Relaxed structures from a DFT study of the aqueous equilibrium [Ru(C6H4O2)(H2O)4]⁺ ⇌ [Ru(C6H4O2)(OH)(H2O)3] + H⁺; ligand, in any protonation state: catecholate

They can include metastable forms and fragments. Learned potentials proposed many of the starting structures.

A dissolved species (6 C, 12 H, 6 O and 1 Ru atoms, charge +1, doublet), relaxed in B3LYP-D4 in a continuum of water:
25
pbc="F F F"
Ru 0.948 -1.273 0.045
O 0.995 0.775 0.505
C -0.282 1.33 0.345
C -0.541 2.68 0.527
C -1.858 3.137 0.381
C -2.879 2.231 0.069
C -2.602 0.872 -0.111
C -1.287 0.4 0.019
O -0.964 -0.894 -0.169
H 0.277 3.361 0.776
H -2.081 4.197 0.517
H -3.907 2.586 -0.04
H -3.393 0.161 -0.363
O 3.052 -1.632 0.07
O 0.824 -1.708 1.927
O 1.238 -0.849 -2.04
O 0.742 -3.33 -0.36
H 1.706 1.357 0.183
H 3.555 -1.126 0.73
H 3.302 -2.563 0.199
H 0.852 -0.899 2.464
H 0.921 0.024 -2.328
H 0.853 -1.49 -2.661
H 0.129 -3.528 -1.09
H 0.397 -3.82 0.407

A dissolved species (6 C, 14 H, 7 O and 1 Ru atoms, charge +1, doublet), relaxed in B3LYP-D4 in a continuum of water:
28
pbc="F F F"
Ru -1.555 0.16 0.73
O 0.253 0.733 0.37
C 1.267 0.263 -0.381
C 2.452 1.031 -0.358
C 3.58 0.665 -1.086
C 3.542 -0.499 -1.867
C 2.382 -1.274 -1.905
C 1.222 -0.931 -1.181
O 0.135 -1.708 -1.255
H 2.453 1.933 0.26
H 4.481 1.281 -1.047
H 4.417 -0.804 -2.447
H 2.343 -2.183 -2.512
O -1.275 0.546 2.788
O -3.556 -0.356 1.177
O -0.99 -1.827 0.97
O -1.916 -0.292 -1.268
O -2.24 2.142 0.463
H -1.106 1.48 3.002
H -0.534 0.052 3.182
H -3.896 -0.067 2.042
H -3.775 -1.301 1.1
H -0.379 -1.959 1.714
H -0.446 -1.972 0.098
H -1.094 -0.894 -1.473
H -1.855 0.485 -1.849
H -1.916 2.77 1.132
H -1.994 2.528 -0.396

A dissolved species (6 C, 12 H, 6 O and 1 Ru atoms, charge +1, doublet), relaxed in B3LYP-D4 in a continuum of water:
25
pbc="F F F"
Ru 0.557 0.25 -1.354
O -0.54 1.204 -0.04
C -0.717 0.527 1.11
C -1.437 1.063 2.19
C -1.573 0.331 3.373
C -1 -0.941 3.499
C -0.29 -1.496 2.427
C -0.163 -0.758 1.259
O 0.487 -1.25 0.118
H -1.873 2.06 2.087
H -2.131 0.762 4.208
H -1.107 -1.506 4.427
H 0.16 -2.49 2.492
O 1.574 -0.864 -2.864
O 0.458 1.833 -2.74
O -1.258 -0.557 -2.177
O 2.241 0.85 -0.612
H 2.001 -0.331 -3.557
H 2.546 1.664 -1.046
H -1.415 -0.374 -3.118
H 1.328 2.17 -3.018
H -1.375 -1.516 -2.065
H -0.016 2.607 -2.388
H 1.29 -1.758 0.334
H 2.255 -1.48 -2.543

A dissolved species (6 C, 12 H, 6 O and 1 Ru atoms, charge +1, doublet), relaxed in B3LYP-D4 in a continuum of water:
25
pbc="F F F"
Ru 0.59 0.294 -1.337
O -0.557 1.194 -0.028
C -0.709 0.509 1.12
C -1.458 1.009 2.197
C -1.564 0.27 3.379
C -0.933 -0.974 3.507
C -0.194 -1.495 2.437
C -0.097 -0.75 1.27
O 0.582 -1.209 0.132
H -1.94 1.984 2.094
H -2.144 0.674 4.213
H -1.016 -1.544 4.435
H 0.303 -2.466 2.503
O 1.666 -0.767 -2.845
O 0.51 1.903 -2.696
O -1.179 -0.596 -2.175
O 2.241 0.968 -0.584
H 2.132 -0.207 -3.489
H 2.518 1.781 -1.037
H -1.351 -0.41 -3.113
H 0.19 2.725 -2.286
H -1.245 -1.561 -2.075
H -0.076 1.75 -3.458
H 1.407 -1.678 0.353
H 2.324 -1.404 -2.519

A dissolved species (6 C, 12 H, 6 O and 1 Ru atoms, charge +1, doublet), relaxed in B3LYP-D4 in a continuum of water:
25
pbc="F F F"
Ru 0.587 -1.216 0.214
O -0.628 -0.357 -1.105
C -0.874 0.917 -0.791
C -1.702 1.754 -1.559
C -1.905 3.076 -1.159
C -1.289 3.574 0.005
C -0.464 2.756 0.777
C -0.249 1.423 0.387
O 0.527 0.575 1.069
H -2.174 1.354 -2.46
H -2.549 3.727 -1.755
H -1.458 4.611 0.307
H 0.021 3.129 1.683
O 1.861 -2.061 1.714
O 0.619 -3.093 -0.814
O -1.055 -1.829 1.346
O 2.243 -0.638 -0.916
H 2.525 -2.698 1.4
H 2.353 -1.405 2.236
H -0.149 -3.247 -1.39
H 0.691 -3.884 -0.254
H -0.843 -2.09 2.259
H -1.56 -2.568 0.963
H 3.09 -0.646 -0.437
H 2.382 -1.163 -1.723

A dissolved species (6 C, 14 H, 7 O and 1 Ru atoms, charge +1, doublet), relaxed in B3LYP-D4 in a continuum of water:
28
pbc="F F F"
Ru 1.545 0.786 0.254
O 0.532 -0.417 -0.922
C -0.806 -0.572 -0.95
C -1.525 -0.231 -2.109
C -2.901 -0.452 -2.202
C -3.591 -1.019 -1.126
C -2.898 -1.357 0.041
C -1.523 -1.138 0.131
O -0.82 -1.431 1.282
H -0.968 0.203 -2.943
H -3.433 -0.182 -3.118
H -4.667 -1.198 -1.186
H -3.419 -1.796 0.897
O 3.174 0.374 -1.032
O 1.94 -1.01 1.433
O -0.039 1.266 1.567
O 2.806 1.866 1.59
O 1.151 2.41 -0.728
H -0.501 0.444 1.831
H 2.267 -0.823 2.329
H 1.782 2.527 -1.457
H 2.885 -0.167 -1.789
H 3.714 1.535 1.699
H 1.056 -1.42 1.552
H -1.385 -1.895 1.921
H 2.452 1.998 2.486
H -0.715 1.834 1.159
H 3.886 -0.138 -0.61

A dissolved species (6 C, 12 H, 6 O and 1 Ru atoms, charge +1, doublet), relaxed in B3LYP-D4 in a continuum of water:
25
pbc="F F F"
Ru -0.271 1.314 0.26
O 1.022 -0.083 0.833
C 0.756 -1.263 0.266
C 1.509 -2.424 0.513
C 1.163 -3.617 -0.125
C 0.07 -3.664 -1.011
C -0.686 -2.519 -1.267
C -0.35 -1.311 -0.632
O -1.02 -0.171 -0.824
H 2.355 -2.373 1.202
H 1.746 -4.521 0.067
H -0.191 -4.604 -1.503
H -1.537 -2.54 -1.952
O -1.534 0.807 1.841
O -1.735 2.733 -0.391
O 0.989 1.856 -1.312
O 0.587 2.836 1.497
H -2.151 2.519 -1.243
H -1.251 1.142 2.71
H 0.566 3.737 1.132
H 1.776 2.362 -1.047
H -1.431 3.653 -0.469
H -2.457 1.092 1.728
H 0.564 2.366 -2.024
H 1.512 2.674 1.748

A dissolved species (6 C, 12 H, 6 O and 1 Ru atoms, charge +1, doublet), relaxed in B3LYP-D4 in a continuum of water:
25
pbc="F F F"
Ru 0.02 -1.226 -0.83
O -1.294 0.117 -0.198
C -0.708 1.032 0.584
C -1.354 2.194 1.036
C -0.674 3.076 1.878
C 0.647 2.807 2.28
C 1.3 1.652 1.844
C 0.631 0.759 0.992
O 1.168 -0.385 0.552
H -2.382 2.39 0.718
H -1.174 3.984 2.226
H 1.169 3.506 2.938
H 2.325 1.428 2.151
O -1.266 -2.061 -2.323
O 1.505 -2.663 -1.395
O 0.736 0.114 -2.255
O -0.703 -2.677 0.5
H 1.253 -3.267 -2.114
H -0.094 -2.876 1.233
H -2.099 -1.577 -2.452
H 0.122 0.843 -2.455
H 2.364 -2.289 -1.654
H 1.578 0.537 -2.007
H -1.521 -2.987 -2.17
H -1.547 -2.432 0.919

A dissolved species (6 C, 12 H, 6 O and 1 Ru atoms, charge +1, doublet), relaxed in B3LYP-D4 in a continuum of water:
25
pbc="F F F"
Ru -0.946 0.927 -0.337
O -0.229 0.058 1.3
C 0.689 -0.867 1.007
C 1.349 -1.635 1.982
C 2.296 -2.581 1.588
C 2.594 -2.771 0.225
C 1.947 -2.016 -0.754
C 0.99 -1.06 -0.373
O 0.327 -0.297 -1.246
H 1.107 -1.477 3.037
H 2.809 -3.18 2.345
H 3.338 -3.515 -0.07
H 2.168 -2.153 -1.816
O -2.444 -0.521 -0.462
O 0.529 2.396 -0.221
O -1.683 1.768 -2.162
O -2.313 2.175 0.737
H -3.17 -0.411 0.176
H -2.862 -0.596 -1.338
H 0.692 2.88 -1.049
H 0.385 3.071 0.466
H -1.067 1.704 -2.912
H -1.949 2.703 -2.12
H -2.5 3.042 0.339
H -2.057 2.357 1.657

A dissolved species (6 C, 14 H, 7 O and 1 Ru atoms, charge +1, doublet), relaxed in B3LYP-D4 in a continuum of water:
28
pbc="F F F"
Ru -0.502 -1.065 1.245
O 0.084 0.761 0.807
C 0.189 1.295 -0.425
C -0.611 2.396 -0.778
C -0.478 3.026 -2.018
C 0.464 2.557 -2.94
C 1.263 1.457 -2.615
C 1.13 0.83 -1.375
O 1.887 -0.275 -1.046
H -1.336 2.754 -0.043
H -1.11 3.883 -2.262
H 0.58 3.041 -3.913
H 2.002 1.071 -3.323
O -2.399 -0.711 1.037
O -0.501 -1.746 -0.764
O -0.899 -3.056 1.897
O -0.481 -0.387 3.246
O 1.583 -1.596 1.368
H -0.303 0.57 3.282
H -1.401 -3.614 1.278
H -2.781 -0.367 1.86
H 0.386 -1.617 -1.157
H 2.038 -1.249 2.153
H 2.553 -0.45 -1.731
H -1.323 -0.509 3.719
H -0.692 -2.695 -0.847
H -1.35 -3.136 2.754
H 2.008 -1.168 0.592

A dissolved species (6 C, 12 H, 6 O and 1 Ru atoms, charge +1, doublet), relaxed in B3LYP-D4 in a continuum of water:
25
pbc="F F F"
Ru -1.191 0.66 -0.153
O -0.296 -0.978 -0.836
C 0.922 -1.13 -0.31
C 1.771 -2.205 -0.628
C 3.03 -2.286 -0.034
C 3.456 -1.303 0.88
C 2.625 -0.23 1.206
C 1.353 -0.134 0.616
O 0.498 0.859 0.874
H 1.427 -2.96 -1.339
H 3.691 -3.121 -0.281
H 4.446 -1.378 1.337
H 2.942 0.541 1.913
O -2.034 -0.439 1.408
O -2.948 0.376 -1.343
O -0.381 1.771 -1.721
O -2.087 2.418 0.679
H -2.758 -1.033 1.143
H -2.599 2.965 0.06
H -3.078 -0.537 -1.652
H -0.836 1.66 -2.574
H -1.456 3.022 1.104
H -3.789 0.636 -0.93
H -0.331 2.73 -1.562
H -2.378 0.098 2.143

A dissolved species (6 C, 14 H, 7 O and 1 Ru atoms, charge +1, doublet), relaxed in B3LYP-D4 in a continuum of water:
28
pbc="F F F"
Ru 0.258 -0.449 -1.669
O -0.854 0.602 -0.437
C -0.578 0.907 0.846
C -0.439 2.254 1.225
C -0.232 2.617 2.559
C -0.157 1.63 3.546
C -0.286 0.283 3.19
C -0.491 -0.078 1.858
O -0.586 -1.401 1.479
H -0.512 3.013 0.443
H -0.131 3.672 2.824
H 0.001 1.9 4.593
H -0.23 -0.504 3.947
O 1.184 -1.784 -3.042
O -1.087 -2.1 -1.175
O 1.634 -1.17 -0.236
O -1.06 0.249 -3.169
O 1.518 0.963 -2.083
H 2.112 -2.003 -2.847
H -1.615 -0.452 -3.553
H -0.74 -2.97 -1.433
H 2.216 -0.475 0.116
H 1.179 1.522 -2.801
H -0.599 -1.98 2.258
H 1.158 -1.524 -3.978
H 1.14 -1.518 0.535
H -1.687 0.9 -2.805
H -1.116 -2.103 -0.193

A dissolved species with 12 outer waters (6 C, 36 H, 18 O and 1 Ru atoms, charge +1, doublet), relaxed in B3LYP-D4 in a continuum of water:
61
pbc="F F F"
Ru -0.217 -0.277 0.567
O -1.338 0.442 -0.955
C -1.584 1.75 -0.805
C -2.354 2.499 -1.708
C -2.557 3.864 -1.48
C -2 4.49 -0.355
C -1.233 3.753 0.554
C -1.023 2.386 0.332
O -0.287 1.612 1.16
H -2.781 2.001 -2.582
H -3.157 4.444 -2.186
H -2.165 5.556 -0.183
H -0.793 4.224 1.436
O 0.948 -0.995 2.236
O -0.153 -2.282 -0.119
O -1.952 -0.649 1.63
O 1.482 0.082 -0.553
H 1.475 -1.784 1.937
H 1.638 -0.358 2.568
H -0.391 -2.44 -1.072
H -0.675 -2.927 0.436
H -1.787 -1.135 2.474
H -2.625 -1.202 1.123
H 2.364 -0.176 -0.157
H 1.442 -0.269 -1.488
O 0.507 1.838 -3.795
H 0.932 2.22 -4.578
H 0.939 2.278 -3.022
O 1.244 -0.654 -3.107
H 0.975 0.232 -3.477
H 2.068 -0.892 -3.558
O -3.606 -2.247 0.345
H -3.06 -3.032 0.544
H -3.417 -2.012 -0.601
O 2.346 -2.975 1.013
H 3.004 -2.305 0.734
H 1.621 -2.901 0.36
O -0.601 -2.604 -2.744
H -0.323 -3.447 -3.133
H 0.073 -1.933 -3.022
O 1.698 2.755 -1.486
H 2.646 2.91 -1.617
H 1.648 1.883 -1.039
O -1.564 -3.906 1.473
H -1.276 -4.827 1.558
H -1.408 -3.488 2.35
O 2.993 0.61 2.893
H 2.642 1.532 2.747
H 3.388 0.593 3.778
O 1.816 2.899 2.24
H 1.004 2.457 1.877
H 1.501 3.449 2.973
O 3.779 -0.598 0.59
H 3.688 -0.129 1.457
H 4.604 -0.285 0.19
O -1.053 -2.23 3.625
H -1.152 -2.213 4.589
H -0.185 -1.817 3.416
O -2.995 -1.302 -2.134
H -2.448 -0.573 -1.74
H -2.308 -1.891 -2.509

A dissolved species with 12 outer waters (6 C, 36 H, 18 O and 1 Ru atoms, charge +1, doublet), relaxed in B3LYP-D4 in a continuum of water:
61
pbc="F F F"
Ru 0.098 -0.164 1.036
O 0.061 1.82 1.736
C -1.233 2.321 1.644
C -1.55 3.633 1.978
C -2.881 4.061 1.868
C -3.869 3.169 1.434
C -3.543 1.85 1.101
C -2.213 1.416 1.197
O -1.836 0.163 0.871
H -0.763 4.307 2.322
H -3.141 5.09 2.126
H -4.906 3.502 1.353
H -4.305 1.147 0.755
O 2.2 -0.547 1.044
O -0.073 -0.86 2.893
O 0.443 0.582 -0.846
O 0.011 -2.168 0.373
H 0.736 2.468 1.279
H 2.786 0.252 0.951
H 2.469 -1.051 1.86
H -0.276 -0.144 3.515
H 0.209 1.514 -1.089
H 0.363 0.008 -1.654
H -0.482 -2.29 -0.482
H -0.51 -2.689 1.032
O 0.112 3.046 -1.837
H -0.781 3.423 -1.845
H 0.25 2.638 -2.73
O -1.535 -3.04 2.441
H -1.075 -2.245 2.826
H -1.281 -3.793 2.994
O 2.368 -1.858 3.364
H 2.369 -2.822 3.271
H 1.409 -1.59 3.345
O 1.644 3.362 0.518
H 1.229 3.382 -0.371
H 2.453 2.8 0.421
O -3.312 -2.03 0.33
H -2.908 -2.597 1.015
H -2.885 -1.155 0.506
O 3.683 1.58 0.375
H 3.845 1.323 -0.574
H 4.552 1.766 0.762
O 0.405 -1.034 -2.949
H -0.349 -1.593 -2.656
H 1.214 -1.453 -2.577
O 0.605 1.567 -4.082
H 0.486 0.639 -3.783
H 0.017 1.665 -4.846
O -1.588 -2.547 -1.774
H -2.329 -2.392 -1.138
H -1.616 -3.506 -2.005
O 3.82 0.753 -2.184
H 3.492 -0.169 -2.052
H 4.698 0.659 -2.582
O -1.553 -5.214 -2.471
H -2.427 -5.582 -2.677
H -1.221 -5.771 -1.749
O 2.69 -1.677 -1.518
H 3.22 -2.487 -1.482
H 2.502 -1.437 -0.583

A dissolved species (6 C, 11 H, 6 O and 1 Ru atoms, doublet), relaxed in B3LYP-D4 in a continuum of water:
24
pbc="F F F"
Ru 0.686 0.062 -1.387
O -0.759 -0.929 -0.51
C -0.854 -0.615 0.805
C -1.777 -1.229 1.659
C -1.834 -0.86 3.011
C -0.967 0.123 3.504
C -0.04 0.744 2.656
C 0.028 0.385 1.301
O 0.884 0.946 0.433
H -2.446 -1.994 1.254
H -2.555 -1.343 3.675
H -1.009 0.412 4.558
H 0.64 1.514 3.033
O 2.154 1.319 -2.328
O 0.407 -0.926 -3.302
O -0.719 1.596 -1.977
O 2.055 -1.269 -0.974
H -0.458 -1.364 -3.373
H 2.556 -0.979 -0.195
H 2.843 1.656 -1.731
H -0.964 2.194 -1.25
H 2.627 0.923 -3.08
H 1.058 -1.636 -3.435
H -1.557 1.272 -2.346

A dissolved species (6 C, 13 H, 7 O and 1 Ru atoms, doublet), relaxed in B3LYP-D4 in a continuum of water:
27
pbc="F F F"
Ru -0.959 -0.074 1.401
O -0.716 0.886 -0.31
C 0.139 0.449 -1.258
C -0.346 -0.109 -2.452
C 0.521 -0.503 -3.476
C 1.901 -0.348 -3.309
C 2.403 0.191 -2.121
C 1.543 0.588 -1.089
O 2.082 1.118 0.041
H -1.429 -0.213 -2.562
H 0.117 -0.928 -4.399
H 2.591 -0.65 -4.101
H 3.48 0.313 -1.974
O -2.432 -1.222 0.699
O -2.329 1.477 1.851
O -1.267 -0.993 3.335
O 0.362 -1.688 0.995
O 0.616 0.945 2.185
H -0.581 -1.644 3.562
H 0.224 -2.092 0.121
H -2.053 2.034 2.6
H -3.282 -0.758 0.746
H 0.344 1.822 2.495
H 1.456 1.102 0.839
H -2.402 2.087 1.096
H -1.282 -0.364 4.075
H 1.299 -1.427 1.01

A dissolved species (6 C, 11 H, 6 O and 1 Ru atoms, doublet), relaxed in B3LYP-D4 in a continuum of water:
24
pbc="F F F"
Ru 0.509 -1.014 0.997
O -0.004 0.952 0.926
C -0.504 1.244 -0.285
C -1.005 2.509 -0.627
C -1.505 2.745 -1.915
C -1.51 1.723 -2.873
C -1.011 0.454 -2.546
C -0.51 0.21 -1.263
O -0.009 -0.993 -0.893
H -0.998 3.302 0.127
H -1.895 3.735 -2.168
H -1.902 1.909 -3.876
H -1.005 -0.357 -3.28
O 1.008 -3.128 0.927
O 1.234 -0.911 3.017
O -1.266 -1.524 1.634
O 2.54 -0.51 0.453
H 0.808 -0.23 3.563
H -1.742 -0.727 1.918
H 2.657 0.427 0.22
H 1.767 -3.383 1.478
H 1.168 -1.737 3.526
H 0.274 -3.684 1.237
H 2.902 -1.013 -0.296

A dissolved species (6 C, 11 H, 6 O and 1 Ru atoms, doublet), relaxed in B3LYP-D4 in a continuum of water:
24
pbc="F F F"
Ru 1.48 0.008 0.279
O 0.091 1.327 -0.119
C -1.146 0.773 -0.106
C -2.307 1.525 -0.317
C -3.561 0.896 -0.3
C -3.649 -0.483 -0.074
C -2.49 -1.244 0.137
C -1.229 -0.629 0.123
O -0.081 -1.299 0.308
H -2.217 2.601 -0.492
H -4.466 1.487 -0.464
H -4.625 -0.975 -0.061
H -2.55 -2.322 0.313
O 2.976 -1.512 0.573
O 1.382 0.266 2.211
O 3.094 1.462 0.219
O 1.707 -0.334 -1.846
H 3.403 1.696 1.11
H 2.571 -0.104 -2.227
H 0.784 -0.4 2.588
H 3.806 -1.383 0.084
H 2.817 2.304 -0.179
H 1.524 -1.245 -2.13
H 2.686 -2.417 0.37

A dissolved species (6 C, 13 H, 7 O and 1 Ru atoms, doublet), relaxed in B3LYP-D4 in a continuum of water:
27
pbc="F F F"
Ru -1.045 0.866 1.169
O -0.496 0.631 -0.768
C 0.419 -0.27 -1.16
C 1.688 0.134 -1.611
C 2.63 -0.792 -2.072
C 2.314 -2.154 -2.083
C 1.061 -2.58 -1.626
C 0.115 -1.66 -1.162
O -1.095 -2.124 -0.739
H 1.914 1.204 -1.603
H 3.607 -0.448 -2.422
H 3.039 -2.89 -2.441
H 0.799 -3.642 -1.622
O 0.521 2.355 1.315
O 0.313 -0.565 1.957
O -1.494 1.252 3.071
O -2.391 -0.567 0.966
O -2.423 2.284 0.418
H 1.4 1.992 1.114
H 0.404 3.099 0.7
H 0.252 -0.579 2.928
H 0.115 -1.476 1.679
H -2.171 1.942 3.143
H -3.215 -0.2 0.609
H -1.595 -1.464 -0.171
H -2.442 3.12 0.914
H -2.224 2.531 -0.502

A dissolved species (6 C, 13 H, 7 O and 1 Ru atoms, doublet), relaxed in B3LYP-D4 in a continuum of water:
27
pbc="F F F"
Ru 1.757 -0.101 -0.506
O -1.524 -0.258 -1.928
C -1.87 -0.098 -0.62
C -3.105 0.485 -0.314
C -3.508 0.657 1.016
C -2.665 0.25 2.055
C -1.431 -0.338 1.758
C -1.016 -0.539 0.429
O 0.148 -1.15 0.151
H -3.746 0.807 -1.138
H -4.476 1.115 1.233
H -2.966 0.387 3.097
H -0.763 -0.672 2.557
O 0.823 1.799 -0.323
O 1.077 -0.191 -2.36
O 2.374 0.029 1.57
O 3.467 0.792 -0.998
O 2.753 -1.962 -0.654
H -0.529 -0.323 -2.059
H 0.594 2.17 -1.192
H -0.02 1.766 0.165
H 1.414 -0.983 -2.807
H 2.827 -0.772 1.883
H 1.62 0.149 2.173
H 3.348 1.752 -1.067
H 3.282 -2.057 -1.464
H 2.135 -2.713 -0.659

A dissolved species (6 C, 11 H, 6 O and 1 Ru atoms, doublet), relaxed in B3LYP-D4 in a continuum of water:
24
pbc="F F F"
Ru -1.115 -0.216 -0.973
O -0.833 0.534 0.897
C 0.44 0.339 1.271
C 0.939 0.713 2.529
C 2.285 0.487 2.85
C 3.145 -0.112 1.922
C 2.661 -0.491 0.661
C 1.32 -0.27 0.332
O 0.8 -0.61 -0.872
H 0.261 1.181 3.248
H 2.66 0.783 3.833
H 4.194 -0.287 2.175
H 3.317 -0.959 -0.078
O -1.668 -1.95 -0.264
O -1.337 -1.033 -2.974
O -0.627 1.722 -1.801
O -3.164 0.42 -1.093
H -1.815 -1.868 0.692
H -0.483 -1.155 -3.422
H -1.74 -1.918 -2.958
H -0.889 1.871 -2.725
H -0.986 2.473 -1.298
H -3.725 -0.084 -1.705
H -3.639 0.43 -0.245

A dissolved species (6 C, 11 H, 6 O and 1 Ru atoms, doublet), relaxed in B3LYP-D4 in a continuum of water:
24
pbc="F F F"
Ru -1.021 -0.228 -1.021
O -0.818 0.55 0.85
C 0.43 0.334 1.293
C 0.873 0.719 2.567
C 2.195 0.468 2.961
C 3.087 -0.168 2.09
C 2.658 -0.559 0.812
C 1.341 -0.312 0.411
O 0.876 -0.66 -0.813
H 0.17 1.217 3.242
H 2.526 0.774 3.957
H 4.117 -0.363 2.4
H 3.34 -1.056 0.116
O -1.654 -1.931 -0.306
O -1.101 -1.11 -3.006
O -0.445 1.685 -1.856
O -3.045 0.451 -1.264
H -1.805 -1.834 0.648
H -1.407 -2.033 -2.98
H -1.704 -0.663 -3.623
H -0.687 1.839 -2.784
H -0.778 2.452 -1.362
H -3.584 -0.061 -1.891
H -3.563 0.489 -0.442

A dissolved species with 12 outer waters (6 C, 35 H, 18 O and 1 Ru atoms, doublet), relaxed in B3LYP-D4 in a continuum of water:
60
pbc="F F F"
Ru 0.193 0.138 0.321
O -0.368 2.122 0.367
C -1.168 2.386 -0.692
C -1.827 3.609 -0.862
C -2.614 3.826 -2.002
C -2.741 2.827 -2.974
C -2.084 1.599 -2.814
C -1.298 1.375 -1.678
O -0.635 0.212 -1.469
H -1.715 4.382 -0.097
H -3.129 4.782 -2.127
H -3.357 2.998 -3.861
H -2.174 0.808 -3.562
O 0.659 -1.935 0.073
O 1.126 0.314 2.202
O -1.542 -0.369 1.139
O 2.116 0.573 -0.471
H 0.684 1.039 2.702
H -2.074 0.412 1.357
H 2.261 1.554 -0.527
H 1.323 -2.341 0.689
H 1.171 -0.483 2.81
H -0.163 -2.47 0.13
H 2.303 0.157 -1.367
O 2.594 -0.637 -2.774
H 1.733 -1.057 -3.035
H 3.203 -1.375 -2.617
O -1.152 -3.742 -2.405
H -1.474 -3.402 -1.539
H -0.545 -4.462 -2.178
O 2.593 -2.899 1.669
H 3.018 -3.733 1.422
H 3.244 -2.176 1.462
O 1.172 -1.809 3.778
H 0.193 -1.944 3.701
H 1.598 -2.416 3.137
O 2.004 3.247 -0.267
H 1.111 3 0.085
H 2.501 3.576 0.497
O -1.543 -1.68 3.516
H -1.653 -0.894 4.098
H -1.536 -1.27 2.612
O -2.008 -2.73 0.047
H -2.37 -3.329 0.717
H -2.031 -1.818 0.451
O -0.458 2.401 3.003
H -0.115 3.257 3.298
H -0.568 2.47 2.016
O 4.097 -0.752 0.998
H 3.414 -0.219 0.53
H 4.335 -0.225 1.776
O -1.77 0.779 4.852
H -1.232 0.85 5.655
H -1.331 1.375 4.202
O 0.08 -1.464 -3.384
H -0.26 -0.824 -2.699
H -0.288 -2.334 -3.099
O -0.773 -0.591 -5.846
H -0.265 0.218 -6.006
H -0.464 -0.906 -4.961
